Relaxed structures from a DFT study of one V atom on free-standing pristine monolayer 1T-PtS2

They can include metastable forms and reference structures, such as a clean host or a free molecule. Learned potentials proposed many of the starting structures, and made any amorphous part.

A slab (16 Pt, 32 S and 1 V atoms, net moment 1 μB), relaxed in r2SCAN+rVV10:
49
Lattice="14.0943 0 0 -7.0471 12.206 0 0 0 16" pbc="T T F"
Pt -6.169 11.109 6.412
S -4.016 11.806 6.582
S 5.773 11.806 6.581
S 0.879 2.504 6.822
S 4.424 2.562 6.859
S 7.926 2.569 6.875
S 11.427 2.562 6.859
S -0.883 5.591 6.896
S 2.641 5.591 6.896
S 6.17 5.647 6.918
S 9.682 5.647 6.918
S -2.632 8.63 6.933
S 0.879 8.633 6.938
S 4.39 8.631 6.933
S 7.926 8.726 6.933
S -0.856 11.673 6.904
S 2.613 11.673 6.904
Pt 2.664 1.487 8.055
Pt 6.176 1.532 8.118
Pt 9.676 1.532 8.118
Pt 13.188 1.487 8.054
Pt 0.879 4.54 8.115
Pt 4.407 4.574 8.134
Pt 7.926 4.599 8.147
Pt 11.445 4.575 8.133
Pt -2.602 10.676 8.14
Pt 4.36 10.676 8.139
Pt -0.877 7.606 8.177
Pt 2.635 7.606 8.177
Pt -4.39 7.654 8.206
Pt 6.148 7.654 8.206
Pt 0.879 10.665 8.184
V 7.927 10.447 8.751
S 0.878 0.513 9.342
S -0.873 3.501 9.347
S 2.631 3.501 9.347
S 4.408 0.519 9.352
S 7.926 0.52 9.39
S 11.444 0.519 9.352
S 6.168 3.556 9.374
S 9.684 3.557 9.374
S -2.63 6.576 9.423
S 0.879 6.557 9.405
S 4.387 6.577 9.423
S 7.926 6.625 9.431
S -0.88 9.639 9.445
S 2.638 9.639 9.445
S -4.228 9.608 9.588
S 5.987 9.609 9.588

A slab (16 Pt, 32 S and 1 V atoms, net moment 3 μB), relaxed in r2SCAN+rVV10:
49
Lattice="14.0943 0 0 -7.0471 12.206 0 0 0 16" pbc="T T F"
S 7.871 2.586 5.98
S 6.172 5.531 5.982
S 9.728 5.619 6.045
S 11.514 2.549 6.089
S 0.9 2.558 6.1
S 4.421 2.555 6.053
S -0.842 5.619 6.075
S 2.664 5.627 6.071
S -2.604 8.671 6.075
S 0.919 8.67 6.088
S 4.436 8.713 6.115
S 7.964 8.7 6.088
S -4.384 11.711 6.101
S -0.844 11.704 6.071
S 2.715 11.696 6.116
S 6.189 11.712 6.139
Pt 6.193 1.547 7.292
Pt 2.704 1.564 7.337
Pt 9.716 1.554 7.292
Pt -2.616 4.601 7.31
Pt 0.913 4.605 7.331
Pt 4.434 4.593 7.292
Pt 7.942 4.588 7.255
Pt -4.372 7.644 7.31
Pt 6.202 7.643 7.292
Pt -0.847 7.651 7.327
Pt 2.678 7.654 7.335
Pt -2.605 10.699 7.331
Pt 0.918 10.702 7.335
Pt -0.846 1.559 7.369
Pt -6.123 10.696 7.37
Pt 4.438 10.702 7.416
S 7.953 0.556 8.541
S 6.2 3.582 8.527
S 9.694 3.585 8.522
S 4.456 6.614 8.542
S 7.95 6.608 8.523
S 0.9 0.521 8.644
S 4.457 0.531 8.579
S -0.856 3.606 8.589
S 2.686 3.599 8.579
S -2.618 6.628 8.562
S 0.915 6.632 8.576
S -4.354 9.665 8.59
S -0.849 9.686 8.576
S 2.656 9.673 8.615
S 11.549 0.527 8.737
S 6.228 9.736 8.736
V 6.254 11.746 10.02

A slab (16 Pt, 32 S and 1 V atoms, net moment 1 μB), relaxed in r2SCAN+rVV10:
49
Lattice="14.0943 0 0 -7.0471 12.206 0 0 0 16" pbc="T T F"
Pt -5.828 10.485 6.412
S 7.789 8.274 6.582
S -4.152 12.004 6.582
S -2.715 8.688 6.822
S 11.456 2.534 6.919
S 0.834 2.584 6.934
S 4.357 2.601 6.904
S 7.912 2.552 6.874
S -0.923 5.619 6.897
S 2.592 5.624 6.939
S 6.092 5.606 6.904
S 9.657 5.589 6.86
S 0.839 8.671 6.897
S 4.345 8.666 6.934
S -0.892 11.729 6.86
S 2.652 11.698 6.919
S 6.2 11.678 6.939
Pt 9.669 1.538 8.147
Pt 2.621 1.587 8.139
Pt 6.138 1.555 8.117
Pt 7.888 4.587 8.117
Pt 11.408 4.597 8.135
Pt 6.103 7.617 8.139
Pt -0.952 7.67 8.116
Pt 9.606 7.65 8.055
Pt -2.703 10.742 8.055
Pt 0.842 10.708 8.135
Pt -0.89 1.55 8.208
Pt 0.825 4.616 8.178
Pt 4.353 4.607 8.184
Pt 2.581 7.658 8.178
Pt 4.378 10.676 8.208
V 7.682 10.822 8.749
S -2.728 6.673 9.348
S -4.443 9.685 9.34
S -0.976 9.707 9.348
S 4.378 0.531 9.352
S 7.887 0.537 9.374
S 11.423 0.525 9.432
S -0.943 3.614 9.425
S 2.584 3.597 9.445
S 6.137 3.577 9.39
S 9.645 3.581 9.374
S 4.343 6.644 9.445
S 7.895 6.624 9.352
S 0.794 6.661 9.406
S 2.565 9.69 9.425
S 0.884 0.712 9.588
S 5.992 9.559 9.588

A slab (16 Pt, 32 S and 1 V atoms, net moment 3 μB), relaxed in r2SCAN+rVV10:
49
Lattice="14.0943 0 0 -7.0471 12.206 0 0 0 16" pbc="T T F"
S 11.244 2.658 6.029
S 7.922 8.412 6.028
S 7.897 2.519 6.193
S -0.882 5.581 6.2
S 2.623 5.578 6.23
S 6.128 5.583 6.193
S 9.664 5.582 6.155
S 0.873 8.644 6.19
S 4.393 8.641 6.176
S -2.657 8.655 6.199
S -0.907 11.692 6.23
S 2.631 11.693 6.176
S 6.174 11.704 6.152
S 4.29 2.479 6.319
S 0.929 2.491 6.356
S -4.427 11.769 6.356
Pt 13.143 1.58 7.344
Pt 7.938 10.595 7.343
Pt 9.66 1.541 7.407
Pt 7.901 4.564 7.413
Pt 11.417 4.585 7.413
Pt -0.89 7.626 7.441
Pt 2.634 7.629 7.444
Pt 6.163 7.599 7.407
Pt 9.678 7.598 7.413
Pt 0.874 10.676 7.444
Pt 4.39 10.674 7.413
Pt 6.147 1.511 7.482
Pt 0.868 4.578 7.493
Pt 4.38 4.572 7.483
Pt -2.651 10.672 7.493
Pt 2.642 1.527 7.72
S 7.929 0.501 8.7
S 11.47 0.485 8.706
S -0.941 3.542 8.665
S 6.159 3.558 8.716
S 9.664 3.565 8.656
S -2.646 6.612 8.698
S 0.866 6.629 8.7
S 4.396 6.62 8.701
S 7.918 6.59 8.656
S -4.452 9.624 8.665
S -0.875 9.645 8.7
S 2.643 9.666 8.677
S 6.153 9.695 8.707
S 4.486 0.461 8.819
S 2.64 3.658 8.819
V 7.039 12.203 8.865
S 1.519 0.878 9.972

A slab (16 Pt, 32 S and 1 V atoms, net moment 3 μB), relaxed in r2SCAN+rVV10:
49
Lattice="14.0943 0 0 -7.0471 12.206 0 0 0 16" pbc="T T F"
Pt -5.801 10.469 6.411
S 7.816 8.258 6.582
S -4.125 11.988 6.581
S -2.688 8.672 6.822
S 7.939 2.537 6.875
S 11.483 2.518 6.92
S 0.861 2.568 6.934
S 4.384 2.585 6.905
S -0.896 5.602 6.898
S 2.619 5.608 6.939
S 6.119 5.591 6.905
S 9.684 5.572 6.86
S 0.866 8.655 6.898
S 4.372 8.65 6.934
S -0.864 11.713 6.86
S 2.68 11.683 6.92
S 6.227 11.662 6.939
Pt 6.165 1.54 8.118
Pt 9.696 1.522 8.148
Pt 2.648 1.571 8.139
Pt 7.915 4.571 8.118
Pt 11.435 4.581 8.136
Pt 6.13 7.601 8.139
Pt 9.633 7.634 8.055
Pt -0.925 7.654 8.116
Pt -2.675 10.726 8.055
Pt 0.869 10.693 8.136
Pt -0.864 1.534 8.209
Pt 0.852 4.6 8.179
Pt 4.38 4.591 8.184
Pt 2.608 7.642 8.179
Pt 4.406 10.661 8.209
V 7.711 10.805 8.748
S -2.701 6.657 9.348
S -4.415 9.669 9.339
S -0.949 9.691 9.348
S 4.405 0.515 9.352
S 7.914 0.521 9.375
S 11.45 0.509 9.433
S -0.915 3.599 9.426
S 2.611 3.581 9.446
S 6.165 3.561 9.391
S 9.672 3.566 9.375
S 0.822 6.646 9.407
S 4.371 6.628 9.446
S 7.922 6.608 9.352
S 2.592 9.673 9.426
S 0.912 0.695 9.589
S 6.02 9.543 9.589

A slab (16 Pt, 32 S and 1 V atoms, net moment 3 μB), relaxed in r2SCAN+rVV10:
49
Lattice="14.0943 0 0 -7.0471 12.206 0 0 0 16" pbc="T T F"
S 4.462 2.61 5.985
S 7.865 2.61 5.985
S -0.883 11.694 6.046
S 0.84 2.524 6.116
S 11.488 2.523 6.116
S -0.883 5.591 6.089
S 2.626 5.601 6.072
S 6.164 5.612 6.054
S 9.702 5.6 6.072
S -2.645 8.641 6.075
S 0.88 8.641 6.076
S 4.401 8.664 6.101
S 7.927 8.664 6.1
S -4.434 11.681 6.089
S 2.668 11.681 6.089
S 6.164 11.713 6.14
Pt 2.649 1.529 7.294
Pt 6.164 1.548 7.258
Pt 9.679 1.529 7.294
Pt -2.643 4.575 7.336
Pt 0.877 4.576 7.336
Pt 4.405 4.585 7.294
Pt 7.923 4.584 7.294
Pt -4.402 7.629 7.331
Pt -0.883 7.63 7.328
Pt 2.636 7.629 7.332
Pt 6.164 7.597 7.336
Pt -2.64 10.686 7.311
Pt 0.874 10.686 7.312
Pt -0.883 1.528 7.416
Pt -6.159 10.676 7.37
Pt 4.393 10.676 7.371
S 4.419 0.532 8.525
S 7.909 0.533 8.525
S 2.666 3.556 8.544
S 6.164 3.561 8.529
S 9.662 3.556 8.544
S -0.883 3.585 8.616
S -2.647 6.614 8.577
S 0.881 6.614 8.577
S 4.394 6.596 8.58
S 7.935 6.596 8.579
S -4.382 9.66 8.59
S -0.883 9.675 8.563
S 2.616 9.66 8.591
S 6.164 9.682 8.646
S 0.85 0.462 8.735
S 11.481 0.461 8.737
V 6.165 11.642 10.015

A slab (16 Pt, 32 S and 1 V atoms, net moment 3 μB), relaxed in r2SCAN+rVV10:
49
Lattice="14.0943 0 0 -7.0471 12.206 0 0 0 16" pbc="T T F"
S 7.908 8.393 6.326
S 5.943 11.837 6.444
S 7.96 2.526 6.483
S 9.732 5.373 6.463
S 6.126 5.578 6.535
S -0.815 11.713 6.505
S 2.634 11.706 6.547
S 4.35 2.539 6.609
S 11.462 2.538 6.587
S -0.893 5.593 6.627
S 2.6 5.594 6.614
S 0.861 8.632 6.596
S -2.636 8.666 6.592
S 4.349 8.662 6.572
S -4.289 11.799 6.608
S 0.868 2.533 6.679
Pt 9.65 7.449 7.631
Pt -5.13 9.934 7.714
Pt 6.168 1.544 7.777
Pt 9.672 1.528 7.803
Pt 7.911 4.542 7.754
Pt 4.384 4.581 7.833
Pt 6.135 7.62 7.775
Pt 0.894 10.683 7.812
Pt 2.631 1.542 7.949
Pt 13.173 1.546 7.906
Pt 0.862 4.585 7.892
Pt 11.448 4.555 7.858
Pt -0.906 7.64 7.864
Pt 2.616 7.626 7.851
Pt 4.333 10.691 7.851
Pt -2.494 10.788 7.871
V 7.101 11.117 8.174
S 7.914 0.528 9.033
S 6.162 3.567 9.042
S -2.727 6.63 9.047
S 7.91 6.576 8.966
S 11.382 0.52 9.134
S 4.475 0.575 9.128
S 9.645 3.547 9.053
S 0.861 6.621 9.12
S 4.395 6.611 9.082
S -0.823 9.677 9.101
S 2.619 9.662 9.094
S -0.898 3.569 9.152
S 2.645 3.607 9.151
S 5.931 9.554 9.249
S 0.841 0.658 9.343
S -4.017 10.293 9.674

A slab (16 Pt and 32 S atoms), relaxed in r2SCAN+rVV10:
48
Lattice="14.0943 0 0 -7.0471 12.206 0 0 0 16" pbc="T T F"
Pt -6.169 10.689 6.544
S 7.926 8.459 6.64
S -4.231 11.798 6.635
S 5.988 11.799 6.634
S 0.879 2.533 6.82
S 4.408 2.537 6.829
S 11.443 2.537 6.828
S -0.883 5.6 6.834
S 2.64 5.601 6.834
S 6.178 5.604 6.831
S 9.674 5.604 6.831
S -2.659 8.66 6.827
S 0.879 8.652 6.836
S 4.417 8.661 6.827
S -0.891 11.712 6.832
S 2.648 11.712 6.832
S 7.926 2.549 6.861
Pt -0.86 1.498 8.087
Pt 2.618 1.498 8.088
Pt 6.157 1.528 8.1
Pt 9.694 1.528 8.1
Pt -2.645 4.584 8.081
Pt 0.879 4.573 8.076
Pt 4.402 4.584 8.081
Pt 7.926 4.591 8.101
Pt -0.892 7.639 8.077
Pt 2.65 7.639 8.078
Pt -4.425 7.672 8.094
Pt 6.183 7.673 8.094
Pt -2.686 10.683 8.095
Pt 0.879 10.685 8.084
Pt 4.444 10.683 8.094
S 4.382 0.505 9.342
S 7.926 0.506 9.339
S 11.47 0.505 9.341
S -0.877 3.542 9.319
S 2.635 3.542 9.319
S 6.156 3.57 9.338
S 9.696 3.571 9.337
S -2.661 6.633 9.322
S 0.879 6.616 9.322
S 4.419 6.633 9.322
S 7.926 6.64 9.344
S -0.905 9.674 9.324
S 2.663 9.675 9.323
S 0.879 0.766 9.451
S -4.196 9.547 9.456
S 5.954 9.547 9.455
